Relaxed structures: P-3m1 Ni2In3(01-11) on Pm-3m SrHg(110)

3 cells of Ni2In3(01-11) on 4 of SrHg(110), with [11-2-3] along [1-11]; the film is strained by +4.2% and −0.6% in the plane and −1.1% along its normal. The learned potential PET-MAD placed the film on the substrate, for up to three pairs of terminations. DFT then relaxed up to 6 Å on each side of the interface, with the rest of the substrate held and the rest of the film rigid, and the same atoms of each slab alone.

The interface (20 Hg, 36 In, 24 Ni and 20 Sr atoms), relaxed in r2SCAN+rVV10:
100
Lattice="3.9486 5.5842 0 -11.8459 5.5842 0 0 0 38.4" pbc="T T F"
Sr -7.901 5.582 7.191
Sr -3.952 5.582 7.191
Sr -0.003 5.582 7.191
Sr 3.945 5.582 7.191
Hg -1.982 2.789 7.367
Hg 1.966 2.789 7.367
Hg -5.931 8.374 7.367
Hg -1.982 8.374 7.367
Hg -9.873 5.586 9.959
Hg -5.924 5.586 9.959
Hg -1.975 5.586 9.959
Hg 1.973 5.586 9.959
Sr -3.949 2.791 10.05
Sr 0 2.791 10.05
Sr -7.897 8.375 10.05
Sr -3.948 8.375 10.05
Sr 0 0 12.804
Hg -5.923 2.792 12.804
Hg -1.974 2.792 12.804
Hg 1.974 2.792 12.804
Sr -7.897 5.584 12.804
Sr -3.949 5.584 12.804
Sr 0 5.584 12.804
Hg -5.923 8.376 12.804
Hg -9.808 5.527 15.44
Sr 0.027 2.889 15.547
Hg 1.928 5.654 15.524
Sr -3.919 2.833 15.645
Hg -6.031 5.575 15.639
Sr -7.953 8.335 15.594
Sr -3.987 8.335 15.577
Hg -1.875 5.623 15.688
Sr 0.098 0.146 18.005
Hg -1.727 2.869 18.333
Sr -3.945 5.672 18.331
Hg -2.003 8.331 18.306
Hg -6.228 8.303 18.355
Sr -8.138 5.328 18.523
Hg -9.794 8.382 18.539
Sr 0.178 5.631 18.638
In -3.876 2.923 20.407
In 2.844 4.692 20.698
Ni -1.162 1.829 20.756
In -6.198 6.641 20.781
Ni -6.372 9.424 20.816
Ni -3.74 5.657 21.114
In -10.51 6.469 21.098
In -3.854 8.342 21.055
In -1.477 4.413 21.355
Ni -8.213 5.269 21.844
Ni -1.676 7.054 21.841
Ni 0.9 3.388 21.867
In 0.894 6.247 22.225
In -5.557 4.287 22.347
In -8.211 8.045 22.292
In -0.707 2.104 23.4
In -5.971 9.659 23.405
In -3.318 5.974 23.607
Ni -0.713 4.983 23.825
Ni -9.936 6.835 23.766
Ni -3.361 8.709 23.799
In 1.66 3.872 24.326
In -0.943 7.618 24.342
In -7.554 5.739 24.353
Ni 1.428 6.491 24.904
Ni -7.786 8.373 24.936
Ni -5.149 4.647 24.956
In -2.469 3.673 25.275
In -11.707 5.567 25.271
In -5.176 7.495 25.283
In -6.852 3.433 26.466
In -0.271 5.295 26.466
In -9.484 7.156 26.466
Ni -4.206 2.51 26.805
Ni 2.375 4.371 26.805
Ni -6.838 6.233 26.805
In -1.826 1.401 27.398
In -4.459 5.124 27.398
In -7.091 8.847 27.398
Ni -2.046 4.038 27.918
Ni -11.259 5.9 27.918
Ni -4.678 7.761 27.918
In 0.57 3.097 28.253
In -8.643 4.959 28.253
In -2.062 6.82 28.253
In -3.721 2.852 29.485
In 2.86 4.714 29.485
In -6.354 6.575 29.485
Ni -1.088 1.923 29.869
Ni -3.721 5.646 29.869
Ni -6.353 9.368 29.869
In -1.422 4.48 30.579
In -10.636 6.342 30.579
In -4.054 8.203 30.579
Ni 1.02 3.416 30.763
Ni -8.193 5.277 30.763
Ni -1.612 7.139 30.763
In -5.646 4.283 31.202
In 0.935 6.145 31.202
In -8.278 8.006 31.202

The strained slab of P-3m1 Ni2In3(01-11) alone (36 In and 24 Ni atoms), relaxed in r2SCAN+rVV10:
60
Lattice="3.9486 5.5842 0 -11.8459 5.5842 0 0 0 24" pbc="T T F"
In -3.683 2.887 6.7
In 2.898 4.749 6.7
In -6.315 6.61 6.7
Ni -1.119 1.913 7.106
Ni -3.751 5.636 7.106
Ni -6.383 9.359 7.106
In -1.314 4.564 7.268
In -10.528 6.425 7.268
In -3.947 8.287 7.268
Ni 0.976 3.389 7.997
Ni -8.237 5.25 7.997
Ni -1.656 7.111 7.997
In -5.603 4.323 8.386
In 0.978 6.184 8.386
In -8.236 8.046 8.386
In -0.695 2.215 9.611
In -3.327 5.938 9.611
In -5.96 9.661 9.611
Ni -0.7 5.006 9.931
Ni -9.913 6.868 9.931
Ni -3.332 8.729 9.931
In 1.697 3.908 10.459
In -7.517 5.77 10.459
In -0.936 7.631 10.459
Ni -5.139 4.661 11.067
Ni 1.442 6.522 11.067
Ni -7.771 8.383 11.067
In -2.486 3.744 11.406
In -11.7 5.606 11.406
In -5.119 7.467 11.406
In -6.833 3.46 12.596
In -0.252 5.321 12.596
In -9.466 7.183 12.596
Ni -4.188 2.536 12.935
Ni 2.393 4.398 12.935
Ni -6.82 6.259 12.935
In -1.808 1.428 13.528
In -4.44 5.151 13.528
In -7.073 8.873 13.528
Ni -2.027 4.065 14.048
Ni -11.241 5.926 14.048
Ni -4.66 7.788 14.048
In 0.589 3.124 14.383
In -8.625 4.985 14.383
In -2.044 6.846 14.383
In -3.703 2.879 15.615
In 2.878 4.74 15.615
In -6.335 6.602 15.615
Ni -1.07 1.949 15.999
Ni -3.702 5.672 15.999
Ni -6.335 9.395 15.999
In -1.404 4.507 16.709
In -10.617 6.368 16.709
In -4.036 8.23 16.709
Ni 1.038 3.442 16.893
Ni -8.175 5.304 16.893
Ni -1.594 7.165 16.893
In -5.628 4.31 17.332
In 0.954 6.171 17.332
In -8.26 8.033 17.332
